Relaxed structures: P63/mmc InSe(0001) on R-3m Bi2Se3(0001)

1 cell of InSe(0001) on 1 of Bi2Se3(0001), with [1-210] along [1-210]; the film is strained by +3.0% and +3.0% in the plane and −1.9% along its normal. The learned potential PET-MAD placed the film on the substrate, for up to three pairs of terminations. DFT then relaxed up to 6 Å on each side of the interface, with the rest of the substrate held and the rest of the film rigid, and the same atoms of each slab alone.

The strained slab of P63/mmc InSe(0001) alone (6 In and 6 Se atoms), relaxed in r2SCAN+rVV10:
12
Lattice="4.1476 0 0 -2.0738 3.5919 0 0 0 35.84" pbc="T T F"
Se 2.066 3.579 7.024
In 2.066 1.184 8.227
In 2.057 1.189 11.026
Se 2.057 3.583 12.221
Se 2.053 1.189 15.317
In 2.053 3.583 16.518
In 2.053 3.582 19.315
Se 2.053 1.187 20.516
Se 2.056 3.584 23.609
In 2.056 1.189 24.811
In 2.051 1.199 27.615
Se 4.127 0.001 28.816
